Relaxed surfaces of MgIn (P4/mmm)

Miller indices refer to the conventional cell with roughly a = 3.2 Å, c = 4.4 Å. A slab's termination, or an adsorbate's site, needn't be the most stable one. Unless it was free, the lattice is the bulk crystal's, which may come from another functional.

A (101) slab with CO added as an adsorbate (CIn6Mg6O), relaxed in RPBE with the first 8 atoms held:
14
Lattice="3.3274 5.5375 0 -3.3274 5.5375 0 0 0 19.6594" pbc="T T F"
In -1.664 6.42 5.804
In 1.664 6.42 5.804
Mg 0 3.627 5.884
Mg 0 9.165 5.884
Mg 0 1.539 8.58
In -1.664 4.308 8.58
In 1.664 4.308 8.58
Mg 0 7.076 8.58
Mg -0.011 5.042 11.313
In 1.664 7.697 11.305
In -1.664 7.883 11.305
Mg 0.011 10.579 11.313
C -1.664 5.075 13.108
O -1.664 5.1 14.276
